Relaxed structures from a DFT study of Cl on N's site in GaAl7N8 (Cm)

They can include metastable forms and reference structures, such as a clean host or a free molecule. Learned potentials proposed many of the starting structures, and made any amorphous part.

A periodic cell (Al56ClGa8N63, charge -1, atomic moments summing to 0.5 μB), relaxed in r2SCAN:
128
Lattice="-10.0192 -6.2314 0.0014 10.0192 -6.2314 -0.0014 -0.0004 -6.2314 10.7936" pbc="T T T"
Ga -0.021 -6.226 0.007
N 3.109 -6.231 0.006
Al -0.012 -3.058 0.002
N 3.03 -3.092 0
Ga 4.991 -3.128 0.002
Al -2.453 -10.944 0.838
Al 3.209 -10.897 0.941
N -4.386 -7.771 0.928
Al -2.506 -7.792 0.912
N 0.571 -7.841 0.871
Al 2.494 -7.8 0.885
Al 7.492 -7.815 0.908
Al -7.56 -7.74 0.885
N -4.506 -4.709 0.919
Al -2.534 -4.674 0.897
Al 2.496 -4.668 0.895
N 5.628 -4.697 0.918
N 0.594 -4.615 0.91
N 0.566 -1.486 0.863
N 5.608 -7.765 0.955
Cl 1.108 -10.493 1.393
Al 0.015 -13.974 2.653
N -1.936 -10.901 2.671
N -6.902 -7.782 2.678
Al -5.012 -7.792 2.693
N -1.887 -7.807 2.695
Al 0.016 -7.788 2.688
N 3.105 -7.791 2.689
Al 4.996 -7.791 2.71
N 8.128 -7.774 2.692
N -1.93 -4.666 2.689
Al -0.008 -4.652 2.686
N 3.098 -4.676 2.691
Al 5 -4.676 2.681
N 3.305 -10.927 2.82
Al -4.868 -4.682 2.807
Al -0.155 -10.877 3.271
N 0.607 -3.094 3.529
Al -2.52 -12.463 3.596
N 0.669 -12.516 3.619
Al 2.544 -12.47 3.605
Al -7.514 -9.338 3.576
N -4.442 -9.35 3.587
Al -2.548 -9.347 3.589
Al 2.546 -9.349 3.61
N 5.654 -9.316 3.624
Al 7.544 -9.317 3.599
N -4.324 -6.275 3.581
Al -2.446 -6.255 3.604
N 0.574 -6.207 3.576
Al 2.481 -6.231 3.579
N 5.61 -6.23 3.555
N 0.671 -9.23 3.661
Ga 0.005 -15.556 5.383
N -1.953 -12.488 5.408
N 3.072 -12.465 5.41
Al -0.025 -12.392 5.4
Ga -0.055 -9.413 5.436
N -6.933 -9.344 5.385
Al -5.022 -9.349 5.386
N -2.032 -9.333 5.402
N 3.128 -9.348 5.415
Al 5.02 -9.345 5.41
N 8.071 -9.35 5.394
Ga -5.01 -6.236 5.402
N -1.895 -6.232 5.4
Al 0.013 -6.245 5.396
N 3.03 -6.239 5.386
Ga 4.986 -6.24 5.39
Al -2.511 -14.031 6.306
N 0.596 -13.961 6.307
Al 2.484 -14.017 6.294
Al -7.53 -10.903 6.296
N -4.42 -10.878 6.306
Al -2.523 -10.914 6.289
Al 2.525 -10.902 6.322
N 5.632 -10.874 6.316
Al 7.527 -10.909 6.293
N -4.415 -7.825 6.31
Al -2.524 -7.782 6.293
N 0.595 -7.781 6.309
Al 2.48 -7.805 6.3
N 5.617 -7.823 6.321
N 0.6 -4.695 6.303
N 0.666 -10.949 6.414
N -1.895 -14.028 8.093
Al 0.009 -14.012 8.081
N 3.093 -14.03 8.085
N -6.9 -10.906 8.087
Al -5.009 -10.913 8.08
N -1.894 -10.918 8.084
Al 0.009 -10.913 8.133
N 3.106 -10.896 8.116
Al 4.989 -10.903 8.089
N 8.097 -10.918 8.089
Al -5.038 -7.793 8.068
N -1.909 -7.794 8.067
Al -0.006 -7.801 8.073
N 3.108 -7.796 8.092
Al 4.993 -7.803 8.082
Al -0.008 -4.694 8.106
N 0.616 -15.572 8.95
Al 7.434 -12.493 8.932
N -4.359 -9.348 8.907
N 5.61 -9.35 8.948
N 0.644 -6.273 8.857
Al -2.525 -15.583 8.971
Al 2.507 -15.587 8.979
Al -7.517 -12.464 8.983
N -4.396 -12.475 8.96
Al -2.5 -12.47 8.969
N 0.616 -12.471 8.976
Al 2.521 -12.466 9.001
N 5.542 -12.473 8.951
Al -2.47 -9.347 8.965
N 0.572 -9.344 9.003
Al 2.479 -9.34 8.992
Ga -0.206 -18.464 10.654
Al -0.12 -15.648 10.669
N 3.161 -15.545 10.743
N 7.824 -12.568 10.71
Al -4.943 -12.537 10.742
Ga -4.932 -9.263 10.722
N -1.982 -15.54 10.768
N -6.834 -12.476 10.762
N -1.999 -12.453 10.789
Al 5.049 -12.458 10.79
N -1.939 -9.369 10.792

A periodic cell (Al28ClGa4N31, charge +1, atomic moments summing to 0.5 μB), relaxed in r2SCAN:
64
Lattice="-5.0094 -6.2314 -5.3961 5.0094 -6.2314 5.3961 -5.0098 -6.2314 5.3975" pbc="T T T"
Al -5.004 -7.768 -2.699
N -4.365 -9.324 -1.869
Al -7.496 -9.325 -1.801
Al -2.491 -9.32 -1.84
N -4.356 -6.273 -1.798
Al -2.476 -6.214 -1.799
Al -2.436 -3.084 -1.799
Ga -4.946 -9.256 -0.051
N -6.909 -9.303 -0.01
N -1.934 -9.31 -0.009
N -1.924 -6.202 0.004
N -1.863 -3.098 0.01
Al -6.962 -10.888 0.909
N -4.464 -10.917 0.901
Al -2.532 -10.876 0.898
N 0.621 -7.771 0.911
N -4.384 -7.702 0.902
Al -2.511 -7.733 0.915
Al -2.466 -4.648 0.929
N 0.634 -4.627 0.93
N 0.619 -1.584 0.923
Cl 0.666 -10.865 0.985
N -6.879 -13.992 2.699
Al -4.99 -13.99 2.654
N -1.89 -14.003 2.698
N -6.822 -10.889 2.739
Al -4.927 -10.884 2.749
N -1.964 -10.875 2.69
Al -4.987 -7.773 2.657
N -1.887 -7.768 2.699
Al 0.014 -7.763 2.688
N -1.871 -4.647 2.726
Al 0.015 -4.649 2.699
Al -0.168 -10.865 3.262
N 0.71 -9.253 3.529
N -4.4 -15.537 3.59
N -4.369 -12.462 3.558
Al -2.493 -12.463 3.614
N -4.404 -9.303 3.601
Al -2.518 -9.299 3.615
N -4.364 -6.226 3.56
Al -2.459 -6.208 3.599
N 0.611 -6.206 3.565
Al 2.49 -6.208 3.551
Ga -5.144 -6.495 5.238
Al -5.116 -15.295 5.255
N -1.921 -12.461 5.417
Ga -4.995 -12.404 5.392
Al -0.002 -12.364 5.401
Al -4.976 -9.361 5.407
Ga -0.028 -9.425 5.384
N -2 -9.299 5.42
Al 0.071 -6.28 5.353
N -1.839 -6.239 5.386
N 3.009 -6.22 5.384
Al -2.49 -14.002 6.31
Al -2.484 -10.887 6.298
Al -2.489 -7.752 6.313
N 0.619 -7.786 6.293
Al 2.489 -7.812 6.31
N 0.687 -10.925 6.413
N -1.862 -13.987 8.093
N -1.876 -10.884 8.102
Al 0.018 -10.884 8.124

A periodic cell (Al28ClGa4N31, charge +1, atomic moments summing to 0.6 μB), relaxed in r2SCAN:
64
Lattice="-5.0094 -6.2314 -5.3961 5.0094 -6.2314 5.3961 -5.0098 -6.2314 5.3975" pbc="T T T"
Al -5.004 -7.751 -2.714
N -4.361 -9.315 -1.881
Al -7.496 -9.328 -1.791
Al -2.492 -9.333 -1.837
N -4.406 -6.218 -1.751
Al -2.485 -6.205 -1.779
Al -2.468 -3.107 -1.777
Ga -4.908 -9.235 -0.062
N -6.844 -9.281 -0.031
N -1.944 -9.325 0.008
N -1.945 -6.214 0.021
Ga 0 -6.164 0.023
N -1.892 -3.113 0.025
Al 0.013 -3.083 0.022
Al -4.995 -6.219 0.062
Al -6.766 -10.874 0.926
N -4.505 -10.905 0.934
Al -2.511 -10.922 0.889
N 0.613 -7.767 0.917
Al -2.498 -7.748 0.942
Al -2.502 -4.657 0.926
N 0.623 -4.601 0.93
N 0.606 -1.536 0.908
N -4.365 -7.727 0.952
Cl 0.988 -10.623 1.098
N -6.908 -13.986 2.714
Al -5.014 -13.981 2.703
N -1.887 -14.007 2.704
N -1.932 -10.883 2.715
Al -5.003 -7.782 2.711
N -1.889 -7.775 2.717
Al -0.004 -7.775 2.704
N -1.904 -4.649 2.717
Al -0.011 -4.643 2.692
N -6.784 -10.898 2.79
Al -4.908 -10.887 2.811
Al -0.102 -10.879 3.008
N 0.578 -6.209 3.538
Al 2.455 -6.232 3.528
N -4.407 -15.546 3.595
N -4.354 -12.469 3.595
Al -2.484 -12.481 3.622
N -4.389 -9.307 3.629
Al -2.514 -9.294 3.625
N 0.622 -9.306 3.634
N -4.375 -6.237 3.559
Al -2.475 -6.208 3.627
Al -5.114 -15.347 5.276
Ga 4.79 -6.289 5.314
N -1.887 -12.437 5.413
N -1.962 -9.321 5.418
Al 0.127 -6.289 5.351
N 2.801 -6.296 5.351
N -1.794 -6.24 5.392
Ga -0.022 -9.328 5.468
Al -2.484 -14.01 6.296
Al -2.499 -10.883 6.312
N 0.616 -10.92 6.347
Al 2.469 -7.835 6.329
Al -2.502 -7.735 6.302
N 0.603 -7.773 6.361
N -1.896 -14.023 8.089
N -1.888 -10.897 8.104
Al 0.009 -10.905 8.129

A periodic cell (Al28ClGa4N31, charge +2), relaxed in HSE06:
64
Lattice="-5.0094 -6.2314 -5.3961 5.0094 -6.2314 5.3961 -5.0098 -6.2314 5.3975" pbc="T T T"
Al -5.018 -7.783 -2.698
N -4.384 -9.34 -1.871
Al -7.512 -9.344 -1.809
Al -2.508 -9.345 -1.843
N -4.417 -6.24 -1.767
Al -2.501 -6.227 -1.795
Al -2.475 -3.112 -1.79
Ga -4.957 -9.288 -0.057
N -6.916 -9.323 -0.017
N -1.948 -9.335 -0.01
Al -5.005 -6.242 0.045
N -1.951 -6.227 0.004
Ga -0.008 -6.189 0.012
Al 0.006 -3.153 0.019
N -1.895 -3.112 0.01
Al -6.945 -10.908 0.905
N -4.482 -10.931 0.916
Al -2.542 -10.895 0.904
Cl 0.685 -10.885 0.916
N -4.384 -7.76 0.922
Al -2.512 -7.764 0.922
N 0.613 -7.8 0.914
Al -2.505 -4.667 0.909
N 0.625 -4.644 0.93
N 0.615 -1.601 0.918
N -6.911 -14.005 2.697
Al -5.013 -13.987 2.666
N -1.898 -14.019 2.701
N -6.853 -10.905 2.739
N -1.947 -10.897 2.713
Al -5.012 -7.813 2.665
N -1.897 -7.793 2.7
Al -0.006 -7.793 2.696
N -1.908 -4.666 2.704
Al -0.008 -4.671 2.693
Al -4.951 -10.903 2.769
Al -0.131 -10.9 3.036
N -4.383 -6.244 3.528
Al 2.473 -6.225 3.549
N -4.419 -15.554 3.564
N -4.384 -12.475 3.58
Al -2.506 -12.49 3.615
N -4.415 -9.327 3.618
Al -2.53 -9.313 3.612
N 0.626 -9.335 3.589
Al -2.472 -6.229 3.588
N 0.594 -6.233 3.563
Al -5.139 -15.294 5.226
Ga -5.16 -6.538 5.204
Al 0.062 -6.279 5.349
N -1.896 -12.461 5.402
N -1.951 -9.345 5.399
Ga -0.008 -9.332 5.439
N -1.847 -6.26 5.377
N 3.004 -6.233 5.385
Al -2.494 -14.016 6.299
Al -2.494 -10.907 6.301
N 0.612 -10.931 6.319
Al -2.49 -7.783 6.298
N 0.625 -7.758 6.316
Al 2.494 -7.814 6.32
N -1.9 -14.02 8.095
N -1.895 -10.906 8.095
Al -0.005 -10.901 8.089

A periodic cell (Al28ClGa4N31, charge +1, net moment 1 μB), relaxed in HSE06:
64
Lattice="-5.0094 -6.2314 -5.3961 5.0094 -6.2314 5.3961 -5.0098 -6.2314 5.3975" pbc="T T T"
Al -5.004 -7.779 -2.685
Al -7.508 -9.342 -1.815
N -4.381 -9.338 -1.843
Al -2.506 -9.34 -1.831
Al -2.501 -6.228 -1.783
Al -2.475 -3.102 -1.788
N -4.413 -6.238 -1.742
N -2.063 -12.435 0
N -6.928 -9.324 -0.021
Ga -4.965 -9.281 -0.031
N -1.948 -9.324 0
N -1.955 -6.229 0.014
Ga -0.01 -6.175 0.01
N -1.931 -3.136 0.02
Al -5.012 -6.241 0.065
Al -6.983 -10.91 0.905
N -4.486 -10.925 0.919
Al -2.542 -10.885 0.912
Cl 0.656 -10.947 0.873
Al -2.525 -7.762 0.938
N 0.603 -7.794 0.902
Al -2.514 -4.673 0.92
N 0.617 -4.617 0.91
N -4.401 -7.757 0.956
N 0.675 -1.604 0.99
N -6.891 -14.002 2.717
Al -5.004 -13.988 2.673
N -1.892 -14.015 2.7
N -6.861 -10.907 2.742
N -1.921 -10.9 2.711
Al -5.029 -7.806 2.742
N -1.884 -7.792 2.705
Al 0.002 -7.787 2.688
N -1.886 -4.654 2.702
Al 0.003 -4.652 2.682
Al -4.953 -10.913 2.758
Al -0.102 -10.907 3.003
N -4.325 -6.186 3.496
N -4.414 -15.545 3.567
N -4.378 -12.476 3.578
Al -2.498 -12.481 3.609
N -4.373 -9.377 3.589
Al -2.51 -9.323 3.608
N 0.626 -9.334 3.578
Al -2.456 -6.215 3.591
N 0.589 -6.224 3.551
Al 2.47 -6.225 3.555
Ga -5.246 -6.772 5.075
Al -5.132 -15.317 5.238
Al 0.08 -6.267 5.349
N -1.904 -12.454 5.4
Al -5.019 -9.319 5.384
N -1.938 -9.338 5.399
Ga -0.001 -9.332 5.431
N -1.826 -6.257 5.38
Al -2.508 -14.012 6.283
Al -2.503 -10.893 6.297
N 0.603 -10.925 6.32
Al -2.472 -7.775 6.313
N 0.621 -7.758 6.318
Al 2.494 -7.806 6.31
N -1.939 -14.021 8.063
N -1.898 -10.899 8.096
Al 0.001 -10.893 8.094

A periodic cell (Al28ClGa4N31), relaxed in HSE06:
64
Lattice="-5.0094 -6.2314 -5.3961 5.0094 -6.2314 5.3961 -5.0098 -6.2314 5.3975" pbc="T T T"
Al -4.964 -7.787 -2.724
N -4.361 -9.348 -1.85
Al -2.486 -9.355 -1.831
Al -7.495 -9.335 -1.829
N -4.415 -6.236 -1.761
Al -2.498 -6.231 -1.783
Al -2.471 -3.109 -1.792
Ga -4.986 -9.213 -0.067
N -2.717 -12.338 0.026
N -6.93 -9.321 -0.039
N -1.958 -9.321 0.01
Al -5.007 -6.229 0.044
N -1.939 -6.224 0.015
Ga 0.004 -6.199 0.014
N -1.912 -3.135 0.012
Al 0.012 -3.091 0.046
Cl 0.689 -10.983 0.864
Al -6.742 -10.924 0.901
Al -2.674 -10.815 0.948
N 0.607 -7.827 0.883
N -4.385 -7.731 0.933
Al -2.512 -7.748 0.937
Al -2.502 -4.666 0.918
N 0.639 -4.64 0.9
N -4.658 -10.801 1.001
N 0.811 -1.672 1.001
Al -4.987 -14.006 2.69
N -1.861 -14.004 2.677
N -1.948 -10.879 2.712
Al -5.008 -7.766 2.709
N -1.869 -7.817 2.692
Al 0.006 -7.805 2.669
Al 0.016 -4.663 2.667
N -1.862 -4.634 2.688
N -6.863 -14.006 2.751
N -6.871 -10.914 2.765
Al -4.982 -10.872 2.844
Al -0.109 -10.905 2.966
N -4.21 -6.217 3.452
N 0.561 -6.241 3.454
N -4.4 -15.567 3.582
N -4.362 -12.467 3.577
Al -2.483 -12.481 3.595
N -4.394 -9.309 3.642
Al -2.514 -9.304 3.631
N 0.636 -9.346 3.564
Al -2.363 -6.219 3.603
Al 2.476 -6.231 3.588
Ga -5.182 -6.757 5.099
Al -5.129 -15.37 5.249
N -1.897 -12.467 5.394
N -1.907 -9.37 5.393
Ga 0.017 -9.357 5.426
N -1.709 -6.275 5.374
Al 0.322 -6.262 5.357
Al -2.507 -14.03 6.282
Al -2.481 -10.905 6.305
N 0.621 -10.944 6.313
Al -2.365 -7.778 6.311
Al 2.519 -7.752 6.263
N 0.607 -7.845 6.362
N -1.917 -14.028 8.059
N -1.861 -10.914 8.102
Al 0.047 -10.928 8.101

A periodic cell (Al28ClGa4N31, charge -1, net moment 1 μB), relaxed in HSE06:
64
Lattice="-5.0094 -6.2314 -5.3961 5.0094 -6.2314 5.3961 -5.0098 -6.2314 5.3975" pbc="T T T"
Al -5.026 -7.744 -2.745
N -4.393 -9.337 -1.945
Al -2.527 -9.347 -1.875
Al -7.53 -9.37 -1.762
N -4.461 -6.18 -1.814
Al -2.515 -6.206 -1.804
Al -2.471 -3.165 -1.794
N -6.762 -9.3 -0.061
N -2.103 -9.294 -0.057
Ga -4.839 -9.24 -0.091
Ga -0.273 -12.358 -0.005
Ga -0.025 -6.257 0.021
N -1.976 -6.235 0.012
N -1.912 -3.145 0.024
Al -0.012 -3.078 0.018
Al -0.205 -9.404 0.072
Al -6.548 -10.937 0.909
N -4.533 -10.92 0.931
Al -2.367 -10.943 0.88
N 0.607 -7.857 0.88
Al -2.54 -7.763 0.926
N -4.401 -7.707 0.942
Al -2.53 -4.686 0.92
N 0.586 -4.637 0.893
N 0.578 -1.51 0.876
Al -0.035 -7.876 2.648
N -6.946 -14.001 2.695
N -1.915 -14.048 2.704
Al -0.197 -10.833 2.721
Al -5.017 -7.782 2.716
N -1.929 -7.809 2.701
N -1.939 -4.679 2.709
Al -0.045 -4.682 2.661
Al -5.051 -14.069 2.76
N -6.694 -10.938 2.83
Al -4.83 -10.926 2.834
N -2.095 -10.934 2.788
N 0.543 -6.266 3.448
Al 2.411 -6.281 3.489
N -4.378 -12.548 3.611
Al -2.516 -12.535 3.644
N 0.618 -9.366 3.624
N -4.412 -9.303 3.637
Al -2.548 -9.318 3.63
N -4.393 -6.258 3.598
Al -2.469 -6.244 3.646
N -4.456 -15.618 3.686
Al 0.305 -6.358 5.332
N 2.557 -6.356 5.327
N -1.918 -12.481 5.426
Al -0.019 -12.445 5.405
Ga -0.048 -9.383 5.436
N -1.992 -9.35 5.42
N -1.676 -6.315 5.352
Al -2.493 -14.085 6.279
Al -2.533 -10.919 6.297
Al 2.428 -7.888 6.339
Al -2.497 -7.729 6.276
N 0.588 -10.954 6.355
N 0.569 -7.879 6.414
Cl -3.665 -16.977 6.465
N -1.907 -14.066 8.078
N -1.916 -10.933 8.089
Al -0.008 -10.937 8.155

A periodic cell (Al28ClGa4N31, charge -2), relaxed in HSE06:
64
Lattice="-5.0094 -6.2314 -5.3961 5.0094 -6.2314 5.3961 -5.0098 -6.2314 5.3975" pbc="T T T"
Al -5.027 -7.724 -2.753
N -4.405 -9.331 -1.959
Al -2.536 -9.342 -1.882
Al -2.532 -6.185 -1.813
N -4.479 -6.146 -1.84
Al -2.454 -3.154 -1.783
Ga -0.199 -12.378 -0.056
N -2.143 -9.283 -0.082
Ga -4.836 -9.244 -0.097
N -6.766 -9.298 -0.047
Ga -0.027 -6.262 0.024
N -1.983 -6.225 0.012
N -1.905 -3.127 0.04
Al -0.007 -3.075 0.021
Al -0.238 -9.428 0.204
Al -6.523 -10.95 0.906
N -4.566 -10.898 0.941
Al -2.311 -10.935 0.887
Al -2.55 -7.764 0.914
N 0.643 -7.837 0.876
N -4.41 -7.697 0.921
Al -2.533 -4.677 0.927
N 0.587 -4.635 0.884
N 0.613 -1.531 0.877
Cl -8.639 -10.904 0.998
Al -0.25 -10.723 2.633
Al -0.033 -7.91 2.624
N -6.956 -13.992 2.698
N -1.919 -14.049 2.714
Al -5.002 -7.777 2.7
N -1.93 -7.82 2.686
N -1.932 -4.666 2.711
Al -0.043 -4.681 2.653
Al -5.063 -14.094 2.795
N -6.688 -10.923 2.836
Al -4.81 -10.925 2.832
N -2.165 -10.95 2.817
N 0.525 -6.271 3.416
N -4.324 -6.272 3.547
Al 2.395 -6.268 3.509
N -4.394 -12.56 3.618
N 0.653 -9.353 3.645
N -4.42 -9.292 3.64
Al -2.558 -9.319 3.627
Al -2.421 -6.252 3.63
N -4.471 -15.635 3.737
Al -2.537 -15.602 3.656
Al -2.53 -12.543 3.657
Al 0.35 -6.363 5.338
N -1.626 -6.343 5.335
N -1.912 -12.478 5.43
Al -0.018 -12.429 5.381
N -1.985 -9.358 5.414
Ga -0.04 -9.389 5.439
N 2.381 -6.331 5.355
Al -2.478 -14.076 6.29
Al -2.531 -10.922 6.294
Al -2.469 -7.735 6.271
N 0.589 -10.956 6.364
Al 2.408 -7.872 6.355
N 0.55 -7.908 6.455
N -1.891 -14.046 8.095
N -1.919 -10.93 8.086
Al -0.004 -10.941 8.176

A periodic cell (Al28ClGa4N31, charge -4), relaxed in HSE06:
64
Lattice="-5.0094 -6.2314 -5.3961 5.0094 -6.2314 5.3961 -5.0098 -6.2314 5.3975" pbc="T T T"
Al -4.996 -7.782 -2.767
N -4.37 -9.355 -1.932
Al -2.503 -9.349 -1.853
Al -7.489 -9.353 -1.787
N -4.366 -6.316 -1.835
Al -2.497 -6.244 -1.792
Al -2.41 -3.087 -1.782
N -6.854 -9.268 -0.05
Ga -4.913 -9.251 -0.091
N -1.978 -9.374 -0.016
N -2.061 -6.162 0.03
N -1.874 -3.108 0.037
Al -1.996 -11.096 0.764
N 0.559 -4.703 0.834
Al -6.739 -10.907 0.895
N -4.809 -10.879 0.88
Al -2.525 -7.761 0.883
N -4.39 -7.704 0.889
N 0.594 -1.571 0.868
N 0.739 -7.784 1.012
Al -2.494 -4.651 0.97
Cl 0.989 -10.631 1.107
N -1.839 -10.877 2.633
Al -0.005 -4.681 2.613
N -6.991 -14.018 2.655
N -1.883 -14.038 2.673
Al -4.901 -10.861 2.708
Al -4.94 -7.757 2.674
N -1.884 -7.813 2.668
Al 0.024 -7.779 2.674
N -1.856 -4.656 2.733
Al -5.073 -14.009 2.848
N -6.789 -10.917 2.817
Al -0.069 -10.817 3.31
N -4.21 -12.367 3.392
N 0.501 -6.204 3.475
N -4.333 -15.67 3.619
Al -2.403 -12.447 3.561
Al -2.497 -9.354 3.579
N -4.383 -9.305 3.568
N 0.782 -9.165 3.569
N -4.299 -6.289 3.607
Al 2.376 -6.264 3.556
Al -2.409 -6.238 3.613
Al -5.16 -15.055 5.147
Ga -5.098 -12.654 5.171
N -1.916 -12.489 5.404
Al 0.001 -12.281 5.383
Ga -0.13 -9.612 5.407
Al -4.969 -9.357 5.38
N -2.144 -9.341 5.416
N -1.801 -6.292 5.365
Al 0.267 -6.342 5.396
N 2.227 -6.336 5.392
Ga 4.91 -6.237 5.365
Al -2.442 -14.029 6.324
Al -2.569 -10.945 6.267
Al 2.306 -7.899 6.343
Al -2.51 -7.756 6.265
N 0.435 -7.983 6.42
N 0.704 -11.013 6.568
N -1.799 -13.985 8.117
N -1.916 -10.944 8.106
Al 0.019 -10.964 8.224

A periodic cell (Al28ClGa4N31, charge -3, net moment 1 μB), relaxed in HSE06:
64
Lattice="-5.0094 -6.2314 -5.3961 5.0094 -6.2314 5.3961 -5.0098 -6.2314 5.3975" pbc="T T T"
Al -5.034 -7.684 -2.794
N -4.422 -9.321 -1.968
Al -2.556 -9.326 -1.892
N -4.449 -6.171 -1.791
Al -2.521 -6.189 -1.802
Al -2.463 -3.158 -1.785
Ga -4.825 -9.239 -0.098
N -2.181 -9.247 -0.092
Ga -0.256 -12.335 0.048
N -6.762 -9.292 -0.048
Ga -0.028 -6.28 0.025
N -1.979 -6.214 0.027
N -1.908 -3.112 0.043
Al 0.002 -3.078 0.024
Al -0.254 -9.458 0.132
Al -6.527 -10.947 0.911
N -4.597 -10.891 0.942
Al -2.235 -10.921 0.89
N 0.633 -7.87 0.865
Al -2.563 -7.751 0.923
N -4.421 -7.698 0.944
Al -2.538 -4.666 0.937
N 0.586 -4.654 0.872
N 0.69 -1.606 0.887
Cl -8.636 -10.897 1.003
Al -0.269 -10.831 2.6
Al -0.031 -7.927 2.618
Al -0.039 -4.678 2.646
N -6.934 -13.987 2.7
N -1.93 -14.048 2.718
Al -5.007 -7.766 2.725
N -1.921 -7.826 2.685
N -1.924 -4.665 2.713
Al -5.047 -14.091 2.773
N -6.682 -10.92 2.848
Al -4.794 -10.919 2.826
N -2.208 -10.936 2.836
N 0.522 -6.279 3.396
Al 2.396 -6.25 3.512
N -4.399 -12.562 3.616
N 0.64 -9.392 3.611
N -4.424 -9.287 3.645
Al -2.56 -9.312 3.634
N -4.307 -6.279 3.551
Al -2.428 -6.255 3.632
N -4.447 -15.614 3.704
Al -2.528 -15.599 3.653
Al -2.535 -12.543 3.656
N -1.623 -6.341 5.331
Al 0.348 -6.345 5.33
N 2.337 -6.292 5.347
N -1.915 -12.483 5.432
Al -0.015 -12.433 5.405
N -1.958 -9.367 5.405
Ga -0.022 -9.401 5.422
Al -2.484 -14.084 6.289
Al -2.53 -10.918 6.284
Al -2.445 -7.748 6.27
N 0.586 -10.954 6.383
N 0.555 -7.904 6.429
Al 2.421 -7.833 6.35
N -1.903 -14.041 8.1
N -1.934 -10.916 8.074
Al -0.015 -10.951 8.226

A periodic cell (Al28ClGa4N31, charge +2), relaxed in DD-RSH-CAM:
64
Lattice="-5.0094 -6.2314 -5.3961 5.0094 -6.2314 5.3961 -5.0098 -6.2314 5.3975" pbc="T T T"
Al -5.018 -7.784 -2.699
N -4.383 -9.34 -1.873
Al -7.512 -9.345 -1.808
Al -2.508 -9.345 -1.845
N -4.419 -6.239 -1.766
Al -2.501 -6.227 -1.794
Al -2.475 -3.113 -1.791
Ga -4.954 -9.288 -0.056
N -6.915 -9.325 -0.016
N -1.949 -9.333 -0.011
Al -5.005 -6.242 0.047
N -1.952 -6.226 0.004
Ga -0.006 -6.188 0.012
Al 0.007 -3.153 0.02
N -1.896 -3.112 0.01
Al -6.945 -10.909 0.904
N -4.48 -10.932 0.917
Al -2.54 -10.896 0.905
Cl 0.682 -10.884 0.916
N -4.384 -7.758 0.923
Al -2.513 -7.762 0.922
N 0.611 -7.802 0.913
Al -2.506 -4.668 0.91
N 0.625 -4.642 0.931
N 0.615 -1.604 0.919
N -6.91 -14.004 2.697
Al -5.012 -13.985 2.665
N -1.899 -14.019 2.702
N -6.851 -10.906 2.737
N -1.946 -10.897 2.715
Al -5.011 -7.813 2.664
N -1.897 -7.793 2.7
Al -0.006 -7.794 2.695
N -1.907 -4.666 2.704
Al -0.008 -4.67 2.693
Al -4.95 -10.903 2.767
Al -0.131 -10.901 3.037
N -4.383 -6.245 3.526
Al 2.473 -6.225 3.549
N -4.421 -15.552 3.564
N -4.383 -12.474 3.578
Al -2.507 -12.49 3.615
N -4.415 -9.328 3.617
Al -2.531 -9.313 3.612
N 0.625 -9.337 3.587
Al -2.472 -6.229 3.588
N 0.594 -6.234 3.563
Al -5.141 -15.293 5.224
Ga -5.158 -6.537 5.205
Al 0.063 -6.279 5.349
N -1.898 -12.462 5.403
N -1.952 -9.344 5.399
Ga -0.006 -9.331 5.44
N -1.845 -6.26 5.378
N 3.003 -6.234 5.384
Al -2.495 -14.018 6.298
Al -2.495 -10.906 6.301
N 0.611 -10.933 6.321
Al -2.491 -7.783 6.298
N 0.626 -7.755 6.317
Al 2.493 -7.813 6.32
N -1.9 -14.021 8.095
N -1.895 -10.906 8.095
Al -0.006 -10.902 8.089

A periodic cell (Al28ClGa4N31, charge +1, net moment 1 μB), relaxed in DD-RSH-CAM:
64
Lattice="-5.0094 -6.2314 -5.3961 5.0094 -6.2314 5.3961 -5.0098 -6.2314 5.3975" pbc="T T T"
Al -5.003 -7.78 -2.686
Al -7.507 -9.343 -1.814
N -4.38 -9.338 -1.845
Al -2.507 -9.34 -1.833
Al -2.501 -6.228 -1.783
Al -2.475 -3.103 -1.788
N -4.414 -6.237 -1.741
N -2.063 -12.437 -0.001
N -6.926 -9.326 -0.02
Ga -4.962 -9.281 -0.031
N -1.95 -9.323 -0.001
N -1.956 -6.229 0.014
Ga -0.008 -6.174 0.01
N -1.933 -3.137 0.02
Al -5.013 -6.241 0.067
Al -6.981 -10.911 0.904
N -4.484 -10.927 0.919
Al -2.54 -10.887 0.912
Cl 0.654 -10.943 0.875
Al -2.526 -7.761 0.938
N 0.602 -7.797 0.901
Al -2.515 -4.674 0.921
N 0.616 -4.615 0.911
N -4.401 -7.755 0.958
N 0.675 -1.606 0.99
N -6.891 -14.001 2.717
Al -5.004 -13.986 2.672
N -1.892 -14.015 2.7
N -6.859 -10.907 2.74
N -1.92 -10.9 2.713
Al -5.029 -7.807 2.742
N -1.885 -7.792 2.705
Al 0.001 -7.788 2.687
N -1.885 -4.653 2.702
Al 0.003 -4.652 2.681
Al -4.951 -10.913 2.756
Al -0.103 -10.908 3.007
N -4.325 -6.187 3.494
N -4.415 -15.544 3.567
N -4.377 -12.476 3.575
Al -2.499 -12.482 3.609
N -4.372 -9.379 3.588
Al -2.511 -9.323 3.609
N 0.625 -9.336 3.577
Al -2.456 -6.215 3.59
N 0.589 -6.225 3.551
Al 2.469 -6.226 3.554
Ga -5.239 -6.761 5.082
Al -5.135 -15.314 5.234
Al 0.08 -6.267 5.35
N -1.906 -12.454 5.4
Al -5.019 -9.318 5.383
N -1.939 -9.338 5.399
Ga 0.001 -9.331 5.432
N -1.825 -6.257 5.381
Al -2.509 -14.014 6.283
Al -2.504 -10.892 6.298
N 0.602 -10.926 6.321
Al -2.473 -7.776 6.313
N 0.622 -7.755 6.319
Al 2.492 -7.806 6.309
N -1.94 -14.021 8.062
N -1.898 -10.899 8.096
Al 0.001 -10.895 8.094
